Relaxed structures from a DFT study of an N vacancy near the interface of pseudomorphic Al0.25Ga0.75N on GaN(0001)

They can include metastable forms and reference structures, such as a clean host or a free molecule. Learned potentials proposed many of the starting structures, and made any amorphous part.

A periodic cell (Al40Ga280N319, charge +2, net moment 1 μB), relaxed in HSE06:
639
Lattice="12.7344 11.0283 0 -12.7344 11.0283 0 0 0 25.7721" pbc="T T T"
N 0 1.841 0.712
N -4.778 4.596 0.712
N -1.591 4.595 0.712
N 1.59 4.594 0.712
N 4.777 4.593 0.714
N -6.368 7.354 0.67
N -3.185 7.356 0.714
N -0.001 7.353 0.669
N 3.183 7.354 0.712
N 6.366 7.351 0.669
N -11.141 10.109 0.713
N -7.961 10.109 0.716
N -4.775 10.11 0.714
N -1.595 10.109 0.716
N 1.592 10.108 0.713
N 4.772 10.108 0.712
N 7.96 10.108 0.711
N 11.14 10.108 0.712
N -9.55 12.866 0.67
N -6.366 12.867 0.714
N -3.186 12.865 0.669
N -0.002 12.868 0.715
N 3.182 12.866 0.668
N 6.366 12.869 0.711
N 9.55 12.867 0.667
N -4.778 15.621 0.716
N -1.592 15.621 0.715
N 1.588 15.622 0.713
N 4.776 15.624 0.712
N -3.185 18.382 0.713
N -0.001 18.38 0.668
N 3.183 18.383 0.713
Ga -3.185 3.671 1.338
Ga 3.182 3.671 1.342
Ga -4.781 6.435 1.342
Ga -1.587 6.436 1.341
Ga 1.586 6.436 1.34
Ga 4.779 6.437 1.341
Ga -6.369 9.184 1.345
Ga 0.001 9.184 1.343
Ga 6.366 9.186 1.339
Ga 1.597 11.95 1.341
Ga -11.14 11.95 1.341
Ga -7.966 11.951 1.345
Ga -4.771 11.95 1.348
Ga -1.597 11.95 1.345
Ga 4.77 11.95 1.338
Ga 7.963 11.951 1.337
Ga 11.136 11.95 1.338
Ga -3.184 14.699 1.345
Ga 3.183 14.699 1.339
Ga -4.781 17.466 1.342
Ga -1.588 17.466 1.342
Ga 1.585 17.464 1.34
Ga 4.779 17.464 1.341
Ga -0.002 20.213 1.339
Ga -0.001 3.676 1.352
Ga -9.554 9.189 1.355
Ga -3.184 9.19 1.357
Ga 3.184 9.19 1.352
Ga 9.55 9.191 1.351
Ga -6.369 14.705 1.357
Ga 0 14.705 1.356
Ga 6.366 14.704 1.351
N -3.185 3.675 3.293
N -0.001 3.677 3.301
N 3.183 3.674 3.295
N -4.778 6.435 3.295
N -1.592 6.435 3.295
N 1.589 6.434 3.294
N 4.776 6.434 3.295
N -9.551 9.191 3.304
N -6.368 9.189 3.297
N -3.185 9.191 3.305
N -0.002 9.189 3.296
N 3.182 9.19 3.302
N 6.366 9.188 3.293
N 9.55 9.19 3.301
N -11.141 11.949 3.295
N -7.961 11.949 3.297
N -4.775 11.949 3.299
N -1.596 11.949 3.297
N 1.592 11.949 3.295
N 4.772 11.948 3.293
N 7.96 11.948 3.292
N 11.14 11.949 3.292
N -6.368 14.703 3.305
N -3.185 14.701 3.297
N -0.001 14.704 3.304
N 3.182 14.703 3.293
N 6.366 14.705 3.301
N -4.778 17.462 3.296
N -1.591 17.462 3.295
N 1.589 17.463 3.294
N 4.776 17.463 3.295
N -0.001 20.216 3.294
Ga -0.002 1.837 3.932
Ga -4.776 4.595 3.932
Ga -1.594 4.595 3.932
Ga 1.591 4.596 3.933
Ga 4.773 4.596 3.934
Ga -6.368 7.352 3.937
Ga -3.185 7.351 3.934
Ga -0.001 7.352 3.936
Ga 3.182 7.351 3.932
Ga 6.366 7.353 3.936
Ga -11.145 10.11 3.933
Ga -7.96 10.11 3.935
Ga -4.777 10.11 3.938
Ga -1.592 10.11 3.936
Ga 1.591 10.11 3.933
Ga 4.775 10.11 3.931
Ga 7.957 10.11 3.931
Ga 11.142 10.11 3.931
Ga -9.553 12.867 3.937
Ga -6.369 12.866 3.938
Ga -3.184 12.867 3.941
Ga 0 12.865 3.935
Ga 3.183 12.867 3.935
Ga 6.366 12.865 3.93
Ga 9.549 12.866 3.933
Ga -4.776 15.625 3.936
Ga -1.593 15.624 3.935
Ga 1.592 15.624 3.933
Ga 4.774 15.623 3.932
Ga -3.185 18.38 3.933
Ga -0.001 18.381 3.936
Ga 3.182 18.379 3.933
N -0.001 1.838 5.887
N -4.776 4.596 5.887
N -1.593 4.596 5.887
N 1.591 4.595 5.888
N 4.774 4.595 5.89
N -6.368 7.353 5.891
N -3.185 7.353 5.89
N -0.001 7.352 5.89
N 3.182 7.352 5.888
N 6.366 7.352 5.89
N -11.144 10.11 5.888
N -7.959 10.11 5.891
N -4.777 10.11 5.893
N -1.593 10.11 5.891
N 1.59 10.109 5.888
N 4.775 10.11 5.887
N 7.957 10.11 5.886
N 11.142 10.11 5.886
N -9.552 12.866 5.891
N -6.368 12.866 5.893
N -3.185 12.866 5.895
N -0.002 12.866 5.89
N 3.182 12.866 5.889
N 6.366 12.866 5.886
N 9.55 12.867 5.888
N -4.776 15.623 5.891
N -1.594 15.623 5.89
N 1.591 15.624 5.888
N 4.774 15.624 5.887
N -3.185 18.38 5.888
N -0.001 18.38 5.889
N 3.182 18.38 5.888
Ga -3.185 3.676 6.522
Ga -0.002 3.676 6.522
Ga 3.182 3.677 6.523
Ga -4.776 6.432 6.523
Ga -1.593 6.432 6.523
Ga 1.591 6.433 6.523
Ga 4.774 6.434 6.523
Ga -9.553 9.19 6.523
Ga -6.369 9.19 6.526
Ga -3.185 9.19 6.526
Ga 0 9.19 6.523
Ga 3.183 9.191 6.522
Ga 6.366 9.192 6.522
Ga 9.549 9.191 6.522
Ga -11.145 11.947 6.523
Ga -7.961 11.947 6.526
Ga -4.777 11.947 6.528
Ga -1.592 11.947 6.526
Ga 1.591 11.947 6.523
Ga 4.775 11.947 6.522
Ga 7.957 11.947 6.521
Ga 11.141 11.947 6.521
Ga -6.369 14.705 6.526
Ga -3.184 14.705 6.526
Ga -0.001 14.705 6.523
Ga 3.183 14.705 6.522
Ga 6.366 14.704 6.521
Ga -4.776 17.463 6.523
Ga -1.593 17.462 6.523
Ga 1.591 17.461 6.523
Ga 4.773 17.46 6.523
Ga -0.002 20.219 6.522
N -3.185 3.676 8.478
N -0.001 3.676 8.481
N 3.182 3.677 8.48
N -4.776 6.433 8.48
N -1.593 6.433 8.48
N 1.591 6.433 8.479
N 4.774 6.434 8.48
N -9.553 9.19 8.482
N -6.368 9.191 8.485
N -3.185 9.191 8.487
N -0.001 9.19 8.481
N 3.183 9.19 8.481
N 6.366 9.191 8.478
N 9.549 9.191 8.48
N -11.145 11.947 8.479
N -7.96 11.948 8.485
N -4.777 11.947 8.488
N -1.593 11.948 8.485
N 1.591 11.947 8.48
N 4.775 11.947 8.478
N 7.957 11.947 8.478
N 11.141 11.947 8.478
N -6.369 14.704 8.487
N -3.185 14.704 8.485
N -0.001 14.705 8.483
N 3.182 14.705 8.479
N 6.366 14.704 8.48
N -4.777 17.462 8.48
N -1.593 17.462 8.48
N 1.59 17.461 8.479
N 4.774 17.461 8.48
N -0.002 20.219 8.479
Ga -0.003 1.837 9.112
Ga -4.776 4.594 9.112
Ga -1.595 4.595 9.112
Ga 1.59 4.596 9.112
Ga 4.771 4.598 9.112
Ga -6.369 7.349 9.109
Ga -3.185 7.348 9.112
Ga -0.001 7.351 9.11
Ga 3.182 7.352 9.113
Ga 6.366 7.354 9.11
Ga -11.147 10.11 9.112
Ga -7.962 10.109 9.111
Ga -4.778 10.109 9.116
Ga -1.59 10.109 9.112
Ga 1.591 10.11 9.112
Ga 4.776 10.111 9.112
Ga 7.957 10.111 9.112
Ga 11.142 10.111 9.112
Ga -9.555 12.867 9.109
Ga -6.369 12.866 9.116
Ga -3.184 12.867 9.113
Ga 0.001 12.866 9.112
Ga 3.184 12.866 9.11
Ga 6.366 12.865 9.112
Ga 9.549 12.866 9.109
Ga -4.775 15.627 9.113
Ga -1.592 15.626 9.112
Ga 1.593 15.624 9.112
Ga 4.773 15.623 9.112
Ga -3.185 18.381 9.112
Ga -0.001 18.381 9.11
Ga 3.182 18.378 9.112
N -0.002 1.836 11.072
N -4.774 4.596 11.072
N -1.596 4.596 11.072
N 1.592 4.597 11.072
N 4.77 4.598 11.074
N -6.369 7.35 11.068
N -3.185 7.347 11.074
N 3.182 7.35 11.072
N -0.001 7.352 11.068
N 6.366 7.353 11.067
N -11.147 10.111 11.072
N -7.96 10.109 11.074
N -4.779 10.111 11.085
N -1.589 10.11 11.075
N 1.589 10.111 11.073
N 4.777 10.111 11.071
N 7.955 10.111 11.071
N 11.143 10.111 11.071
N -9.555 12.867 11.068
N -6.369 12.864 11.085
N -3.185 12.866 11.079
N 0.001 12.864 11.074
N 3.183 12.866 11.066
N 6.366 12.864 11.071
N 9.549 12.867 11.066
N -4.774 15.627 11.075
N -1.594 15.626 11.074
N 1.593 15.625 11.072
N 4.772 15.624 11.072
N -3.185 18.379 11.072
N -0.001 18.381 11.067
N 3.182 18.377 11.072
Ga -3.185 3.672 11.705
Ga -0.002 3.675 11.694
Ga 3.18 3.675 11.705
Ga -4.779 6.431 11.705
Ga -1.589 6.431 11.705
Ga 1.589 6.434 11.705
Ga 4.776 6.438 11.705
Ga -9.557 9.188 11.692
Ga -6.375 9.182 11.697
Ga -3.179 9.185 11.688
Ga 0.003 9.186 11.704
Ga 3.184 9.191 11.694
Ga 6.366 9.19 11.706
Ga 9.549 9.193 11.694
Ga -11.146 11.948 11.704
Ga -7.971 11.946 11.697
Ga -4.774 11.949 11.703
Ga -1.588 11.947 11.701
Ga 1.596 11.948 11.704
Ga 4.774 11.948 11.705
Ga 7.96 11.949 11.705
Ga 11.137 11.949 11.705
Ga -6.37 14.712 11.687
Ga -3.183 14.709 11.701
Ga 0.001 14.706 11.693
Ga 3.183 14.701 11.705
Ga 6.366 14.703 11.694
Ga -4.779 17.468 11.704
Ga -1.591 17.466 11.704
Ga 1.588 17.462 11.705
Ga 4.774 17.459 11.705
Ga -0.003 20.217 11.705
N -0.001 3.676 13.645
N -9.555 9.189 13.646
N -3.179 9.185 13.648
N 3.183 9.191 13.645
N 9.549 9.191 13.645
N -6.37 14.712 13.648
N 0 14.705 13.647
N 6.366 14.704 13.645
N -3.185 3.641 13.669
N 3.182 3.642 13.671
N -4.807 6.45 13.671
N -1.562 6.449 13.671
N 1.561 6.451 13.67
N 4.804 6.453 13.671
N -6.375 9.15 13.671
N 0 9.155 13.671
N 6.366 9.156 13.669
N -11.117 11.964 13.67
N -7.999 11.962 13.671
N -4.747 11.964 13.702
N -1.617 11.963 13.673
N 1.623 11.964 13.67
N 4.746 11.964 13.669
N 7.988 11.965 13.668
N 11.11 11.965 13.669
N -3.183 14.676 13.673
N 3.182 14.669 13.669
N -4.807 17.48 13.671
N -1.563 17.482 13.67
N 1.56 17.478 13.67
N 4.802 17.476 13.67
N -0.003 20.185 13.669
Ga -4.777 10.079 14.237
Ga -6.395 12.882 14.237
Al -3.163 12.879 14.237
Ga -0.007 1.84 14.281
Ga -4.778 4.589 14.281
Ga -1.592 4.59 14.281
Ga 1.585 4.596 14.281
Ga 4.767 4.603 14.28
Al -6.372 7.34 14.265
Ga -3.182 7.342 14.28
Al 0 7.35 14.267
Ga 3.181 7.357 14.281
Al 6.365 7.357 14.268
Ga -11.148 10.108 14.28
Ga -7.971 10.103 14.274
Ga -1.586 10.105 14.276
Ga 1.596 10.108 14.28
Ga 4.774 10.11 14.282
Ga 7.959 10.11 14.282
Ga 11.138 10.11 14.282
Al -9.564 12.869 14.265
Ga 0.01 12.871 14.277
Al 3.187 12.866 14.267
Ga 6.367 12.867 14.282
Al 9.548 12.865 14.268
Ga -4.777 15.632 14.276
Ga -1.583 15.631 14.277
Ga 1.593 15.624 14.281
Ga 4.776 15.618 14.28
Ga -3.184 18.387 14.28
Al 0 18.383 14.267
Ga 3.18 18.379 14.28
N -0.004 1.874 16.241
N -4.807 4.578 16.242
N -1.563 4.577 16.241
N 1.56 4.578 16.242
N 4.805 4.577 16.244
N -6.369 7.349 16.167
N -3.186 7.388 16.244
N -0.002 7.352 16.167
N 3.182 7.387 16.242
N 6.366 7.352 16.167
N -11.115 10.092 16.241
N -7.993 10.091 16.242
N -4.751 10.079 16.246
N -1.623 10.093 16.244
N 1.621 10.091 16.242
N 4.744 10.092 16.242
N 7.988 10.092 16.242
N 11.11 10.092 16.241
N -9.555 12.867 16.166
N -6.381 12.904 16.246
N -3.173 12.873 16.173
N 0.002 12.902 16.243
N 3.185 12.866 16.165
N 6.367 12.901 16.241
N 9.549 12.867 16.166
N -4.806 15.605 16.244
N -1.561 15.607 16.243
N 1.562 15.606 16.242
N 4.805 15.604 16.241
N -3.185 18.416 16.242
N 0 18.382 16.166
N 3.182 18.415 16.241
Ga -4.778 11.947 16.552
Ga -3.185 3.665 16.843
Al -0.003 3.675 16.838
Ga 3.176 3.672 16.84
Ga -4.783 6.429 16.84
Ga -1.582 6.432 16.838
Ga 1.585 6.437 16.843
Ga 4.78 6.444 16.838
Al -9.563 9.185 16.837
Ga -6.389 9.166 16.827
Al -3.171 9.182 16.828
Ga 0.008 9.177 16.841
Al 3.186 9.191 16.838
Ga 6.367 9.186 16.843
Al 9.548 9.194 16.839
Ga -11.149 11.95 16.839
Ga -7.992 11.941 16.827
Ga -1.576 11.943 16.829
Ga 1.609 11.949 16.837
Ga 4.772 11.951 16.843
Ga 7.965 11.952 16.843
Ga 11.13 11.952 16.843
Al -6.369 14.72 16.828
Ga -3.181 14.721 16.829
Al 0.005 14.708 16.836
Ga 3.184 14.694 16.842
Al 6.366 14.702 16.839
Ga -4.784 17.477 16.841
Ga -1.584 17.476 16.837
Ga 1.582 17.465 16.842
Ga 4.774 17.457 16.839
Ga -0.005 20.213 16.842
N 0 3.676 18.733
N -9.554 9.19 18.733
N -3.18 9.199 18.729
N 3.184 9.19 18.733
N 9.548 9.191 18.733
N -6.359 14.704 18.729
N -0.001 14.705 18.734
N 6.366 14.705 18.734
N -3.185 3.64 18.803
N 3.184 3.637 18.802
N -4.81 6.455 18.802
N -1.556 6.452 18.799
N 1.56 6.453 18.802
N 4.809 6.455 18.799
N -6.385 9.145 18.793
N -0.003 9.154 18.802
N 6.367 9.152 18.802
N -11.121 11.963 18.799
N -8.008 11.956 18.793
N -1.61 11.96 18.794
N 1.634 11.961 18.798
N 4.746 11.965 18.802
N 7.99 11.967 18.802
N 11.106 11.966 18.802
N -3.182 14.682 18.794
N 3.182 14.664 18.802
N -4.809 17.477 18.802
N -1.56 17.492 18.798
N 1.556 17.481 18.802
N 4.798 17.475 18.799
N -0.003 20.184 18.802
Ga -0.012 1.846 19.409
Ga -4.784 4.583 19.41
Ga -1.586 4.585 19.409
Ga 1.577 4.594 19.41
Ga 4.755 4.62 19.412
Al -6.384 7.316 19.409
Ga -3.173 7.323 19.413
Al 0.004 7.35 19.408
Ga 3.181 7.365 19.41
Al 6.367 7.359 19.408
Ga -11.146 10.104 19.41
Ga -7.989 10.093 19.42
Ga -1.582 10.098 19.422
Ga 1.605 10.101 19.41
Ga 4.771 10.106 19.409
Ga 7.964 10.109 19.409
Ga 11.132 10.108 19.409
Al -9.592 12.872 19.409
Ga 0.05 12.882 19.412
Al 3.194 12.865 19.407
Ga 6.369 12.873 19.409
Al 9.548 12.866 19.407
Ga -4.78 15.639 19.422
Ga 1.594 15.624 19.41
Ga 4.78 15.611 19.409
Ga -1.554 15.66 19.412
Ga -3.186 18.398 19.41
Al 0.002 18.389 19.408
Ga 3.176 18.384 19.41
Ga -4.779 9.892 19.471
Ga -6.557 12.973 19.471
Al -2.954 12.999 19.487
N -6.368 7.356 21.294
N -0.001 7.352 21.296
N 6.366 7.351 21.296
N -9.549 12.865 21.293
N -3.183 12.867 21.298
N 3.183 12.866 21.296
N 9.55 12.868 21.296
N -0.001 18.381 21.296
N -0.001 1.876 21.365
N -4.809 4.579 21.366
N -1.56 4.578 21.365
N 1.56 4.576 21.365
N 4.81 4.574 21.362
N -3.185 7.394 21.363
N 3.183 7.389 21.365
N -11.112 10.091 21.365
N -7.994 10.09 21.366
N -4.745 10.092 21.362
N -1.624 10.091 21.367
N 1.623 10.091 21.365
N 4.742 10.091 21.366
N 7.99 10.091 21.366
N 11.109 10.091 21.366
N -6.367 12.902 21.362
N -0.002 12.903 21.363
N 6.366 12.905 21.366
N -4.807 15.605 21.367
N -1.562 15.604 21.363
N 1.557 15.604 21.365
N 4.806 15.605 21.365
N -3.184 18.417 21.366
N 3.182 18.418 21.365
Ga -3.185 3.666 21.974
Al -0.002 3.676 21.975
Ga 3.179 3.669 21.978
Ga -4.785 6.433 21.978
Ga -1.58 6.434 21.977
Ga 1.585 6.437 21.975
Ga 4.782 6.444 21.977
Al -9.562 9.185 21.979
Ga -6.392 9.168 21.994
Al -3.165 9.181 21.99
Ga 0.01 9.175 21.979
Al 3.186 9.191 21.975
Ga 6.367 9.185 21.974
Al 9.549 9.194 21.975
Ga -7.991 11.939 21.994
Ga -1.576 11.938 21.997
Ga 1.608 11.949 21.978
Ga -11.144 11.95 21.977
Ga -4.767 11.953 21.976
Ga 4.77 11.951 21.974
Ga 7.966 11.952 21.974
Ga 11.131 11.952 21.974
Al -6.367 14.726 21.99
Ga -3.185 14.723 21.997
Al 0.003 14.707 21.978
Ga 3.184 14.695 21.975
Al 6.366 14.703 21.975
Ga -4.784 17.479 21.979
Ga -1.584 17.475 21.978
Ga 1.582 17.465 21.976
Ga 4.777 17.461 21.977
Ga -0.005 20.211 21.975
N -3.185 3.638 23.927
N 3.184 3.636 23.927
N -0.001 3.677 23.865
N -4.811 6.456 23.927
N -1.56 6.455 23.928
N 1.556 6.453 23.928
N 4.809 6.451 23.928
N 6.366 9.149 23.927
N -9.55 9.191 23.866
N -6.367 9.153 23.931
N -3.186 9.193 23.868
N -0.002 9.152 23.928
N 3.182 9.19 23.865
N 9.55 9.189 23.865
N -11.108 11.968 23.927
N -7.992 11.967 23.931
N -4.742 11.968 23.914
N -1.628 11.967 23.932
N 1.624 11.967 23.928
N 4.74 11.967 23.927
N 7.992 11.967 23.927
N 11.108 11.968 23.927
N -6.367 14.702 23.868
N -3.185 14.664 23.932
N -0.002 14.704 23.866
N 3.182 14.665 23.928
N 6.366 14.706 23.865
N -4.811 17.479 23.929
N -1.559 17.48 23.928
N 1.557 17.481 23.928
N 4.81 17.483 23.927
N 0 20.179 23.928
Ga -0.003 1.844 24.535
Ga -4.781 4.591 24.535
Ga -1.589 4.592 24.535
Ga 1.585 4.593 24.536
Ga 4.775 4.595 24.54
Al -6.368 7.348 24.549
Ga -3.185 7.354 24.54
Al -0.001 7.351 24.546
Ga 3.182 7.358 24.536
Al 6.365 7.354 24.546
Ga -11.141 10.107 24.537
Ga -7.969 10.104 24.545
Ga -4.771 10.106 24.544
Ga -1.594 10.104 24.545
Ga 1.598 10.106 24.538
Ga 4.771 10.107 24.534
Ga 7.962 10.107 24.534
Ga 11.136 10.108 24.535
Al -9.556 12.869 24.549
Ga -6.368 12.873 24.544
Ga 0.004 12.874 24.542
Al 3.184 12.867 24.544
Ga 6.367 12.871 24.534
Al 9.549 12.866 24.543
Ga -4.782 15.625 24.545
Ga -1.583 15.624 24.542
Ga 1.588 15.622 24.536
Ga 4.78 15.62 24.535
Ga -3.184 18.388 24.538
Al 0 18.382 24.545
Ga 3.182 18.385 24.537
Al -3.184 12.867 24.55
